Relaxed structures from a DFT study of CFO adsorbed on Mo(110)

They can include metastable forms and reference structures, such as a clean host or a free molecule. Learned potentials proposed many of the starting structures, and made any amorphous part.

A slab (CFMo64O), relaxed in rev-vdW-DF2 with the first 32 atoms held:
67
Lattice="10.9074 0 0 -3.6358 10.2836 0 0 0 22.5" pbc="T T F"
Mo 0 0 6
Mo 2.727 0 6
Mo 5.454 0 6
Mo 8.181 0 6
Mo -0.909 2.571 6
Mo 1.818 2.571 6
Mo 4.545 2.571 6
Mo 7.272 2.571 6
Mo -1.818 5.142 6
Mo 0.909 5.142 6
Mo 3.636 5.142 6
Mo 6.363 5.142 6
Mo -2.727 7.713 6
Mo 0 7.713 6
Mo 2.727 7.713 6
Mo 5.454 7.713 6
Mo 0.909 1.285 8.226
Mo 3.636 1.285 8.226
Mo 6.363 1.285 8.226
Mo 9.089 1.285 8.226
Mo 0 3.856 8.226
Mo 2.727 3.856 8.226
Mo 5.454 3.856 8.226
Mo 8.181 3.856 8.226
Mo -0.909 6.427 8.226
Mo 1.818 6.427 8.226
Mo 4.545 6.427 8.226
Mo 7.272 6.427 8.226
Mo -1.818 8.998 8.226
Mo 0.909 8.998 8.226
Mo 3.636 8.998 8.226
Mo 6.363 8.998 8.226
Mo -1.797 5.18 10.411
Mo 1.811 10.26 10.44
Mo 2.72 0.001 10.467
Mo 8.172 0.007 10.47
Mo 10.895 0.009 10.467
Mo -0.914 2.585 10.471
Mo 1.814 2.573 10.454
Mo 4.559 2.56 10.488
Mo 7.263 2.568 10.472
Mo 0.917 5.143 10.458
Mo 3.649 5.134 10.46
Mo 6.379 5.136 10.48
Mo -2.729 7.72 10.461
Mo 0.004 7.721 10.459
Mo 2.732 7.706 10.463
Mo 5.452 7.71 10.464
Mo 0.878 1.291 12.596
Mo 3.575 1.262 12.578
Mo 9.043 1.292 12.641
Mo 0.008 3.849 12.598
Mo 2.747 3.841 12.597
Mo 8.264 3.927 12.629
Mo -0.917 6.436 12.581
Mo 1.818 6.425 12.589
Mo 4.568 6.394 12.6
Mo 7.267 6.442 12.611
Mo -1.817 8.985 12.602
Mo 0.909 8.995 12.595
Mo 3.624 9 12.609
Mo 6.352 9.004 12.592
Mo 6.372 1.188 12.675
Mo 5.404 3.852 12.679
C 7.601 2.576 14.156
O 6.229 2.594 14.25
F 8.137 2.24 15.373

A slab (CFMo64O), relaxed in rev-vdW-DF2 with the first 32 atoms held:
67
Lattice="10.9074 0 0 -3.6358 10.2836 0 0 0 22.5" pbc="T T F"
Mo 0 0 6
Mo 2.727 0 6
Mo 5.454 0 6
Mo 8.181 0 6
Mo -0.909 2.571 6
Mo 1.818 2.571 6
Mo 4.545 2.571 6
Mo 7.272 2.571 6
Mo -1.818 5.142 6
Mo 0.909 5.142 6
Mo 3.636 5.142 6
Mo 6.363 5.142 6
Mo -2.727 7.713 6
Mo 0 7.713 6
Mo 2.727 7.713 6
Mo 5.454 7.713 6
Mo 0.909 1.285 8.226
Mo 3.636 1.285 8.226
Mo 6.363 1.285 8.226
Mo 9.089 1.285 8.226
Mo 0 3.856 8.226
Mo 2.727 3.856 8.226
Mo 5.454 3.856 8.226
Mo 8.181 3.856 8.226
Mo -0.909 6.427 8.226
Mo 1.818 6.427 8.226
Mo 4.545 6.427 8.226
Mo 7.272 6.427 8.226
Mo -1.818 8.998 8.226
Mo 0.909 8.998 8.226
Mo 3.636 8.998 8.226
Mo 6.363 8.998 8.226
Mo 9.983 2.554 10.445
Mo 2.738 7.733 10.445
Mo 5.451 0.003 10.462
Mo 8.181 0 10.463
Mo 1.811 2.568 10.47
Mo 4.539 2.575 10.462
Mo 7.268 2.572 10.462
Mo -1.809 5.135 10.475
Mo 0.914 5.138 10.478
Mo 3.637 5.149 10.47
Mo 6.365 5.143 10.456
Mo -2.723 7.71 10.453
Mo 0.01 7.707 10.475
Mo 5.46 7.712 10.465
Mo -3.633 10.278 10.465
Mo -0.909 10.281 10.456
Mo 0.913 1.264 12.595
Mo 3.629 1.29 12.6
Mo 6.371 1.28 12.605
Mo 9.085 1.292 12.594
Mo -0.017 3.774 12.633
Mo 8.144 3.846 12.598
Mo 5.447 3.862 12.599
Mo 4.566 6.431 12.595
Mo 7.305 6.412 12.605
Mo -0.944 6.452 12.632
Mo 1.89 6.471 12.633
Mo -1.792 8.972 12.605
Mo 0.906 9.037 12.598
Mo 3.628 9.001 12.594
Mo 6.366 8.996 12.593
Mo 2.728 3.855 12.678
O 0.358 5.532 14.113
C 1.472 4.745 14.176
F 1.786 4.525 15.48

A slab (CFMo64O), relaxed in rev-vdW-DF2 with the first 32 atoms held:
67
Lattice="10.9074 0 0 -3.6358 10.2836 0 0 0 22.5" pbc="T T F"
Mo 0 0 6
Mo 2.727 0 6
Mo 5.454 0 6
Mo 8.181 0 6
Mo -0.909 2.571 6
Mo 1.818 2.571 6
Mo 4.545 2.571 6
Mo 7.272 2.571 6
Mo -1.818 5.142 6
Mo 0.909 5.142 6
Mo 3.636 5.142 6
Mo 6.363 5.142 6
Mo -2.727 7.713 6
Mo 0 7.713 6
Mo 2.727 7.713 6
Mo 5.454 7.713 6
Mo 0.909 1.285 8.226
Mo 3.636 1.285 8.226
Mo 6.363 1.285 8.226
Mo 9.089 1.285 8.226
Mo 0 3.856 8.226
Mo 2.727 3.856 8.226
Mo 5.454 3.856 8.226
Mo 8.181 3.856 8.226
Mo -0.909 6.427 8.226
Mo 1.818 6.427 8.226
Mo 4.545 6.427 8.226
Mo 7.272 6.427 8.226
Mo -1.818 8.998 8.226
Mo 0.909 8.998 8.226
Mo 3.636 8.998 8.226
Mo 6.363 8.998 8.226
Mo 8.202 0.038 10.411
Mo 0.902 5.119 10.44
Mo 0.009 0.001 10.458
Mo -0.905 2.579 10.459
Mo 1.823 2.564 10.463
Mo 4.543 2.568 10.464
Mo 7.27 2.578 10.461
Mo 3.628 5.149 10.47
Mo 9.083 5.143 10.467
Mo 6.35 5.15 10.467
Mo 0.014 7.702 10.488
Mo 2.718 7.71 10.472
Mo 5.448 7.726 10.471
Mo 8.177 7.714 10.454
Mo -0.895 10.276 10.461
Mo 1.835 10.278 10.48
Mo 0.909 1.283 12.589
Mo 3.659 1.252 12.601
Mo 6.359 1.3 12.611
Mo 9.082 1.294 12.581
Mo 8.181 3.843 12.602
Mo 0 3.853 12.595
Mo 2.715 3.858 12.609
Mo 5.443 3.862 12.592
Mo -0.97 6.404 12.578
Mo 4.5 6.433 12.641
Mo 7.241 6.432 12.596
Mo -1.797 8.983 12.597
Mo 6.371 8.991 12.598
Mo 3.719 9.068 12.629
Mo 1.828 6.33 12.675
Mo 0.859 8.993 12.68
C 3.058 7.716 14.156
O 1.686 7.736 14.251
F 3.594 7.375 15.372
